Relaxed surfaces of Rh2PdIn3Ge4 (I4/mmm)

Miller indices refer to the conventional cell with roughly a = 9.0 Å, c = 9.0 Å. A slab's termination, or an adsorbate's site, needn't be the most stable one. Unless it was free, the lattice is the bulk crystal's, which may come from another functional.

A (111) slab (32 Ge, 24 In, 8 Pd and 16 Rh atoms), relaxed in r2SCAN:
80
Lattice="12.7457 0 0 6.3728 11.0846 0 0 0 24.6586" pbc="T T F"
Ge 12.746 0.117 7.478
Rh 2.097 1.303 8.208
Rh 10.649 1.303 8.208
Ge 12.746 5.2 8.22
Ge 10.724 8.574 8.202
Ge 14.768 8.574 8.202
Pd 6.373 8.695 8.191
In 4.706 0.917 8.254
In 8.04 0.917 8.254
In 3.032 3.779 8.308
In 9.713 3.779 8.308
In 4.722 6.606 8.316
In 8.024 6.606 8.316
Ge 12.746 2.554 8.752
Ge 8.49 9.966 8.83
Ge 17.001 9.966 8.83
Rh 10.647 6.258 8.935
Rh 14.844 6.258 8.935
Pd 12.746 9.916 8.894
Ge 12.746 7.439 9.769
Ge 6.373 3.82 9.887
Ge 2.099 1.253 10.615
Pd 6.373 1.348 10.606
Ge 10.646 1.253 10.615
Rh 4.288 4.996 10.619
Rh 8.458 4.996 10.619
Ge 6.373 8.799 10.71
In 11.128 4.683 11.04
In 14.363 4.683 11.04
In 9.514 7.49 11.042
In 15.977 7.49 11.042
In 11.114 10.277 11.024
In 14.378 10.277 11.024
Pd 12.746 2.513 11.429
Ge 6.373 6.176 11.411
Rh 8.459 9.974 11.448
Rh 17.033 9.974 11.448
Ge 4.278 2.621 11.496
Ge 8.467 2.621 11.496
Ge 12.746 0.053 12.292
Ge 12.746 7.553 12.367
Ge 6.373 1.43 13.247
Ge 4.278 4.985 13.163
Ge 8.467 4.985 13.163
Pd 12.746 5.093 13.23
Rh 10.66 8.717 13.211
Rh 14.831 8.717 13.211
In 3.231 0.117 13.617
In 9.514 0.117 13.617
In 11.128 2.923 13.618
In 14.363 2.923 13.618
In 8.005 8.414 13.635
In 17.486 8.414 13.635
Ge 12.746 9.892 13.949
Rh 4.288 2.61 14.04
Rh 8.458 2.61 14.04
Ge 10.646 6.353 14.043
Ge 14.845 6.353 14.043
Pd 6.373 6.259 14.052
Ge 6.373 3.787 14.772
Ge 12.746 0.167 14.89
Rh 2.099 1.348 15.724
Rh 10.647 1.348 15.724
Ge 10.628 8.725 15.828
Ge 14.863 8.725 15.828
Pd 6.373 8.775 15.765
Ge 12.746 5.052 15.907
In 4.722 1 16.342
In 8.024 1 16.342
Ge 12.746 2.406 16.439
In 3.032 3.828 16.35
In 9.713 3.828 16.35
In 4.706 6.689 16.404
In 8.04 6.689 16.404
Rh 10.649 6.303 16.45
Rh 14.843 6.303 16.45
Pd 12.746 9.996 16.468
Ge 8.395 10.116 16.456
Ge 17.097 10.116 16.456
Ge 12.746 7.49 17.18

A (101) slab (16 Ge, 12 In, 4 Pd and 8 Rh atoms), relaxed in r2SCAN:
40
Lattice="7.8215 0 0 2.6291 7.3664 0 0 0 27.1257" pbc="T T F"
In 3.915 0.006 7.365
Rh 3.579 2.409 8.408
Ge 6.059 2.528 8.38
Ge 4.351 4.795 8.393
Pd 6.882 4.944 8.394
In 1.244 1.144 8.724
In 9.194 6.265 8.715
Ge 2.625 3.688 10.301
Ge 4.409 1.224 10.364
Rh 6.916 1.204 10.382
Ge 7.739 3.643 10.408
Rh 3.478 6.11 10.388
Ge 5.99 6.121 10.46
In 1.269 0.893 11.959
In 9.097 6.408 11.966
Ge 6.1 2.454 12.442
Ge 4.351 4.893 12.437
Pd 3.468 2.445 12.455
Rh 6.893 4.86 12.462
In 9.075 3.657 13.557
In 6.503 7.323 13.569
Pd 1.659 1.169 14.671
Ge 6.848 1.16 14.684
Ge 3.404 6.087 14.688
Rh 8.685 6.121 14.664
In 3.857 2.721 15.167
In 6.48 4.572 15.16
Rh 6.032 2.41 16.744
Ge 1.766 4.859 16.666
Rh 4.278 4.87 16.738
Ge 7.839 7.337 16.718
Ge 8.539 2.389 16.762
Ge 5.13 7.292 16.824
In 3.883 2.47 18.401
In 6.383 4.715 18.41
Ge 6.889 1.085 18.746
Rh 1.548 1.205 18.718
Pd 8.696 6.036 18.732
Ge 3.404 6.185 18.733
In 9.033 3.607 19.76

A (112) slab (24 Ge, 18 In, 6 Pd and 12 Rh atoms), relaxed in r2SCAN:
60
Lattice="7.8215 0 0 0 12.7457 0 0 0 25.4244" pbc="T T F"
In 1.751 3.515 7.261
Ge 7.313 6.419 7.383
In 6.434 1.655 8.018
In 6.492 11.138 8.043
Ge 4.416 4.286 8.443
Rh 6.895 4.308 8.446
Rh 6.83 8.478 8.488
Ge 1.77 0.027 8.625
Pd 4.368 0.009 8.582
Ge 4.452 8.444 8.629
In 1.496 8.081 9.319
Rh 0.853 2.149 9.645
Ge 3.405 2.108 9.672
Pd 3.517 6.344 9.695
Ge 6.086 6.367 9.727
Rh 0.852 10.684 9.659
Ge 3.38 10.677 9.668
In 1.222 4.892 9.954
Ge 7.821 0.031 10.769
In 6.471 3.171 10.864
In 6.552 9.539 10.908
Ge 5.154 12.741 10.985
In 3.853 4.746 11.825
In 3.811 8.012 11.808
Ge 1.741 2.124 12.01
Ge 1.718 10.641 12.01
Rh 4.264 2.083 12.082
Rh 4.27 10.661 12.076
Pd 1.678 6.373 12.193
Ge 6.923 6.375 12.194
Pd 0.819 0 13.231
Ge 3.396 12.744 13.231
Rh 6.056 4.29 13.342
Rh 6.049 8.457 13.348
Ge 0.757 4.249 13.414
Ge 0.78 8.477 13.414
In 6.466 1.627 13.6
In 6.508 11.106 13.617
Ge 5.165 6.377 14.439
In 3.767 9.579 14.516
In 3.848 3.202 14.561
Ge 2.498 6.342 14.655
In 1.276 1.481 15.47
Ge 4.234 0.006 15.697
Pd 6.802 0.029 15.729
Rh 1.644 4.223 15.779
Ge 6.914 4.265 15.753
Rh 1.645 8.435 15.765
Ge 6.939 8.441 15.756
In 1.001 11.038 16.106
Ge 0.727 6.346 16.8
Pd 5.951 6.364 16.843
Ge 5.867 10.674 16.795
Rh 3.489 10.64 16.936
Rh 3.424 2.065 16.978
Ge 5.903 2.087 16.982
In 3.885 4.718 17.406
In 3.828 7.981 17.381
Ge 3.006 12.699 18.041
In 0.747 2.858 18.163

A (110) slab (16 Ge, 12 In, 4 Pd and 8 Rh atoms), relaxed in r2SCAN:
40
Lattice="7.8215 0 0 -2.5633 7.3896 0 0 0 27.0857" pbc="T T F"
In -1.282 3.695 7.457
Ge 1.875 2.513 8.34
Ge 3.383 4.876 8.34
Rh 4.362 2.584 8.411
Rh 0.896 4.806 8.411
In 6.188 0.618 8.556
In -0.93 6.771 8.556
Pd 0.862 1.243 10.385
Ge 3.527 1.303 10.365
Ge 0.057 3.686 10.413
Ge 5.201 3.704 10.413
Ge 1.731 6.086 10.365
Pd 4.396 6.147 10.385
In 6.494 0.96 11.93
In -1.236 6.43 11.93
Ge 1.8 2.531 12.494
Rh 4.325 2.482 12.451
Rh 0.934 4.908 12.451
Ge 3.458 4.858 12.494
In 3.911 0 13.534
In -1.282 3.695 13.552
Ge 0.829 1.164 14.592
Rh 6.126 1.213 14.635
Rh -0.868 6.177 14.635
Ge 4.429 6.226 14.592
In 3.957 2.735 15.156
In 1.302 4.654 15.156
Ge 2.572 0.009 16.672
Ge 6.923 2.392 16.72
Pd 1.767 2.452 16.7
Pd 3.492 4.937 16.7
Ge -1.665 4.998 16.72
Ge 2.686 7.381 16.672
In 4.262 3.077 18.53
In 0.996 4.313 18.53
Rh 6.089 1.111 18.675
Ge 0.754 1.182 18.746
Ge 4.504 6.208 18.746
Rh -0.831 6.278 18.675
In 3.911 0 19.629
